Relaxed surfaces of LiCeCu2As2 (P-3m1)

Miller indices refer to the conventional cell with roughly a = 4.1 Å, c = 6.8 Å. A slab's termination, or an adsorbate's site, needn't be the most stable one. Unless it was free, the lattice is the bulk crystal's, which may come from another functional.

A (0001) slab (8 As, 4 Ce, 8 Cu and 4 Li atoms, net moment 0.1 μB), relaxed in r2SCAN:
24
Lattice="4.1672 0 0 0 7.1776 0 0 0 29.4466" pbc="T T F"
Li 2.084 3.571 7.986
Cu 2.084 6.024 9.144
As 0 4.799 9.229
Cu 0 2.401 9.252
As 2.084 1.239 9.364
Ce 0 0.025 11.216
Ce 2.084 3.631 11.288
As 0 2.426 13.124
As 2.084 6.027 13.121
Cu 2.084 1.239 13.638
Cu 0 4.829 13.634
Li 0 0.052 14.714
Li 2.084 3.643 14.733
Cu 0 2.455 15.809
Cu 2.084 6.043 15.812
As 2.084 1.269 16.323
As 0 4.845 16.326
Ce 0 0.064 18.158
Ce 2.084 3.67 18.231
As 0 2.456 20.083
Cu 2.084 1.294 20.195
As 2.084 6.074 20.217
Cu 0 4.848 20.303
Li 0 0.124 21.46

A (01-12) slab (20 As, 10 Ce, 20 Cu and 10 Li atoms, net moment 10 μB), relaxed in r2SCAN:
60
Lattice="8.2996 0 0 0.011 10.0203 0 0 0 26.5774" pbc="T T F"
As 2.064 4.565 7.794
As 6.213 4.565 7.794
Ce 4.138 2.429 8.242
Ce 8.287 2.429 8.242
Li 2.067 7.355 8.23
Li 6.217 7.355 8.23
Cu 4.139 5.529 8.456
Cu 8.289 5.529 8.456
As 2.062 0.266 8.581
As 6.212 0.266 8.581
Cu 4.149 9.181 8.848
Cu 8.298 9.181 8.848
As 4.139 7.203 10.23
As 8.288 7.203 10.23
Cu 2.065 8.554 10.641
Cu 6.215 8.554 10.641
Cu 2.06 1.641 10.676
Cu 6.21 1.641 10.676
Ce 2.063 5.018 10.781
Ce 6.213 5.018 10.781
Li 4.131 0.151 11.028
Li 8.281 0.151 11.028
As 4.136 2.815 11.241
As 8.285 2.815 11.241
As 2.065 9.798 12.786
As 6.215 9.798 12.786
Cu 4.135 4.229 13.207
Cu 8.285 4.229 13.207
Li 2.057 2.602 13.289
Li 6.207 2.602 13.289
Ce 4.138 7.612 13.289
Ce 8.288 7.612 13.289
Cu 4.13 0.975 13.371
Cu 8.279 0.975 13.371
As 2.061 5.426 13.791
As 6.211 5.426 13.791
As 4.129 2.389 15.336
As 8.279 2.389 15.336
Li 4.133 5.053 15.549
Li 8.283 5.053 15.549
Ce 2.052 0.186 15.796
Ce 6.202 0.186 15.796
Cu 2.055 3.563 15.901
Cu 6.205 3.563 15.901
Cu 2.061 6.67 15.937
Cu 6.211 6.67 15.937
As 4.137 8.021 16.347
As 8.287 8.021 16.347
Cu 4.127 6.043 17.73
Cu 8.277 6.043 17.73
As 2.052 4.937 17.996
As 6.202 4.937 17.996
Cu 4.137 9.695 18.121
Cu 8.287 9.695 18.121
Ce 4.127 2.774 18.335
Ce 8.277 2.774 18.335
Li 2.059 7.869 18.348
Li 6.208 7.869 18.348
As 2.051 0.639 18.783
As 6.201 0.639 18.783

A (01-11) slab (16 As, 8 Ce, 16 Cu and 8 Li atoms, net moment 8.1 μB), relaxed in r2SCAN:
48
Lattice="8.0569 0 0 2.1554 8.0509 0 0 0 28.3683" pbc="T T F"
Li 2.244 8.024 7.997
Cu 1.899 1.675 8.897
Cu 2.965 5.647 8.893
As 4.601 7.39 8.976
As 3.563 3.363 9.103
Ce 4.994 0.815 9.426
Ce 6.113 4.834 9.369
As 7.682 2.198 9.47
As 8.789 6.331 9.481
Cu 1.254 3.978 10.12
Cu 2.287 8.016 10.506
Li 2.145 1.655 11.245
Li 3.188 5.545 11.242
Cu 5.133 7.248 11.443
Cu 4.222 3.189 11.476
As 4.516 0.927 12.336
As 5.619 4.988 12.316
Ce 7.219 2.39 12.529
Ce 8.286 6.401 12.531
As 1.807 3.831 12.781
As 2.91 7.848 12.843
Cu 2.163 1.596 13.738
Cu 3.232 5.587 13.744
Li 4.228 3.18 14.186
Li 5.305 7.21 14.182
Cu 5.214 0.743 14.631
Cu 6.301 4.802 14.625
As 6.623 2.542 15.525
As 7.726 6.559 15.587
Ce 1.247 3.988 15.837
Ce 2.314 8 15.839
As 2.862 1.412 16.032
As 3.914 5.402 16.052
Cu 4.4 3.142 16.925
Cu 5.311 7.201 16.892
Li 5.233 0.683 17.123
Li 6.344 4.845 17.127
Cu 7.246 2.374 17.862
Cu 8.279 6.412 18.248
As 7.753 0.141 18.898
Ce 2.383 1.524 18.942
As 8.801 4.059 18.888
Ce 3.419 5.556 18.999
As 5.97 7.027 19.265
As 4.932 3 19.392
Cu 5.479 0.664 19.471
Cu 6.567 4.743 19.475
Li 7.289 2.365 20.371

A (01-13) slab (24 As, 12 Ce, 24 Cu and 12 Li atoms, net moment 12 μB), relaxed in r2SCAN:
72
Lattice="8.3344 0 0 -2.0836 12.7612 0 0 0 27.2791" pbc="T T F"
As 2.084 9.776 7.931
As 6.251 9.865 7.862
Li 6.251 12.557 7.894
Cu 0.025 10.935 8.342
Cu 4.143 10.934 8.341
Ce 0.001 7.863 8.709
Ce 4.167 7.862 8.708
As 2.083 5.811 9.482
As 6.252 5.81 9.474
As 2.071 0.22 9.685
As 6.264 0.219 9.683
Li 2.079 3 9.693
Li 6.256 2.998 9.689
Cu 4.168 4.804 9.949
Cu -0.001 4.802 9.955
Cu 4.167 1.256 10.214
Cu 0 1.246 10.26
Ce 2.084 10.908 10.65
Ce 6.251 10.869 10.703
Cu 2.084 7.578 11.269
Cu 6.251 7.563 11.281
As 0.003 8.836 11.574
As 4.165 8.835 11.573
As 0 3.159 11.725
As 4.168 3.157 11.71
Cu 6.25 4.571 11.848
Cu 2.084 4.565 11.857
Li 0.007 6.208 11.903
Li 4.16 6.207 11.901
Ce 2.085 1.143 12.678
Ce 6.249 1.141 12.674
Cu 0.002 10.588 13.244
Cu 4.165 10.587 13.243
Li 2.084 9.039 13.64
Li 6.251 9.039 13.64
As 2.084 11.871 13.569
As 6.251 11.868 13.584
As 2.084 6.206 13.71
As 6.251 6.21 13.695
Cu 0.003 7.49 14.036
Cu 4.165 7.489 14.035
Ce 0.002 4.175 14.605
Ce 4.166 4.173 14.601
Cu 0 0.746 15.431
Cu 4.167 0.751 15.422
Li 0.007 11.871 15.378
Li 4.16 11.869 15.376
As 2.083 2.159 15.569
As 6.251 2.157 15.554
As 0.003 9.242 15.706
As 4.164 9.242 15.705
Cu 2.084 10.5 16.01
Cu 6.251 10.514 15.998
Ce 2.083 7.17 16.629
Ce 6.251 7.209 16.576
Cu 6.251 4.07 17.019
Cu 2.083 4.06 17.065
Cu 2.082 0.512 17.33
Cu 6.251 0.515 17.324
Li -0.005 2.319 17.59
Li 4.172 2.316 17.586
As -0.013 5.097 17.597
As 4.18 5.097 17.594
As 2.084 12.266 17.797
As 6.25 12.267 17.805
Ce 0 10.215 18.571
Ce 4.166 10.215 18.571
Cu 0.025 7.143 18.938
Cu 4.142 7.143 18.937
As 2.083 8.301 19.348
Li 6.251 5.52 19.385
As 6.25 8.212 19.417

A (01-11) slab (8 As, 4 Ce, 8 Cu and 4 Li atoms, net moment 4.1 μB), relaxed in r2SCAN with the first 10 atoms held:
24
Lattice="4.1672 0 0 -2.0836 7.7828 0 0 0 27.8032" pbc="T T F"
Cu 0 3.132 11.552
As 2.084 4.137 12.377
Ce 0 6.337 12.586
As 0 0.754 12.794
Cu 2.084 1.76 13.619
Li 0 3.261 14.184
Cu 2.084 4.762 14.749
As 0 5.767 15.574
Ce 0 0.185 15.783
As 2.084 2.385 15.992
Li 0 0.151 7.965
Cu 2.084 1.456 8.855
As 0 2.572 9.053
As 0 6.887 9.354
Ce 2.084 4.635 9.467
Cu 0 0.059 10.462
Li 2.084 1.623 11.201
Cu 0 3.324 16.895
Li 2.084 4.901 17.187
Cu 0 6.394 18.17
As 2.084 7.556 18.771
Ce 2.084 1.917 18.981
As 0 4.046 19.254
Cu 2.084 5.241 19.461

A (11-20) slab (20 As, 10 Ce, 20 Cu and 10 Li atoms, net moment 5.9 μB), relaxed in r2SCAN:
60
Lattice="7.1776 0 0 0.1061 13.8666 0 0 0 23.9144" pbc="T T F"
As 4.908 1.587 7.677
As 2.322 5.346 7.677
As 4.961 8.521 7.677
As 2.375 12.279 7.677
Li 0 0 7.87
Ce 0.027 3.467 7.86
Li 0.053 6.933 7.87
Ce 0.08 10.4 7.86
Cu 2.643 0.783 8.129
Cu 4.588 6.15 8.129
Cu 2.696 7.716 8.129
Cu 4.641 13.083 8.129
Ce 3.615 3.467 9.708
Ce 3.668 10.4 9.708
As 1.181 1.62 9.839
As 6.049 5.313 9.839
As 1.234 8.553 9.839
As 6.102 12.247 9.839
Cu 5.94 1.173 9.863
Cu 1.291 5.76 9.863
Cu 5.993 8.106 9.863
Cu 1.344 12.694 9.863
Li 3.589 0 10.297
Li 3.642 6.933 10.297
Li 0 0 11.957
Cu 2.363 1.456 11.957
As 4.788 1.674 11.957
Ce 0.027 3.467 11.957
As 2.443 5.259 11.957
Cu 4.868 5.477 11.957
Li 0.053 6.933 11.957
Cu 2.416 8.39 11.957
As 4.841 8.607 11.957
Ce 0.08 10.4 11.957
As 2.496 12.193 11.957
Cu 4.921 12.41 11.957
Li 3.589 0 13.617
Li 3.642 6.933 13.617
Cu 5.94 1.173 14.052
As 1.181 1.62 14.076
As 6.049 5.313 14.076
Cu 1.291 5.76 14.052
Cu 5.993 8.106 14.052
As 1.234 8.553 14.076
As 6.102 12.247 14.076
Cu 1.344 12.694 14.052
Ce 3.615 3.467 14.207
Ce 3.668 10.4 14.207
Cu 2.643 0.783 15.785
Cu 4.588 6.15 15.785
Cu 2.696 7.716 15.785
Cu 4.641 13.083 15.785
Li 0 0 16.044
Li 0.053 6.933 16.044
Ce 0.027 3.467 16.055
Ce 0.08 10.4 16.055
As 4.908 1.587 16.237
As 2.322 5.346 16.237
As 4.961 8.521 16.237
As 2.375 12.279 16.237

A (11-22) slab (24 As, 12 Ce, 24 Cu and 12 Li atoms, net moment 12 μB), relaxed in r2SCAN:
72
Lattice="7.1776 0 0 0.1061 16.1786 0 0 0 26.1596" pbc="T T F"
As 6.099 3.571 7.824
As 6.152 11.66 7.824
Li 3.771 4.612 8.526
Li 3.824 12.701 8.526
Ce 0.172 1.042 8.639
Ce 0.225 9.131 8.639
Cu 1.092 4.082 8.7
Cu 1.145 12.171 8.7
Cu 6.24 5.51 9.277
As 1.321 6.394 9.319
Cu 6.293 13.599 9.277
As 1.374 14.483 9.319
As 2.515 2.398 9.568
Cu 4.893 2.513 9.594
As 2.568 10.487 9.568
Cu 4.946 10.602 9.594
Ce 3.664 7.837 10.472
Ce 3.717 15.926 10.472
Li 7.011 3.64 10.668
Li 7.064 11.73 10.668
Cu 2.406 4.759 10.871
Cu 2.459 12.848 10.871
As 6.071 1.326 11.341
As 4.824 5.214 11.251
As 6.124 9.416 11.341
As 4.877 13.303 11.251
Cu 1.301 1.802 11.674
Cu 1.354 9.891 11.674
Li 3.72 2.766 12.067
Ce 0.092 6.76 12.132
Li 3.773 10.855 12.067
Ce 0.145 14.849 12.132
Cu 6.001 3.76 12.865
Cu 6.054 11.849 12.865
As 1.244 4.104 12.991
As 1.297 12.194 12.991
As 2.451 0.267 13.168
As 2.504 8.356 13.168
Cu 4.871 0.612 13.294
Cu 4.924 8.701 13.294
Ce 3.656 5.701 14.027
Ce 3.709 13.79 14.027
Li 7.152 1.606 14.093
Li 7.205 9.695 14.093
Cu 2.394 2.57 14.485
Cu 2.447 10.659 14.485
As 4.801 3.045 14.818
As 4.854 11.135 14.818
As 6.101 7.247 14.908
As 6.154 15.336 14.908
Cu 1.342 7.702 15.289
Cu 1.395 15.791 15.289
Li 3.861 0.731 15.491
Li 3.914 8.82 15.491
Ce 0.084 4.624 15.688
Ce 0.137 12.713 15.688
Cu 5.98 1.858 16.566
As 1.18 1.974 16.591
Cu 6.033 9.948 16.566
As 1.233 10.063 16.591
As 2.427 6.067 16.841
As 2.48 14.156 16.841
Cu 4.686 6.951 16.883
Cu 4.739 15.04 16.883
Cu 2.602 0.29 17.459
Ce 3.523 3.329 17.521
Cu 2.655 8.379 17.459
Ce 3.576 11.419 17.521
Li 7.155 7.849 17.633
Li 7.208 15.938 17.633
As 4.774 0.801 18.336
As 4.827 8.89 18.336
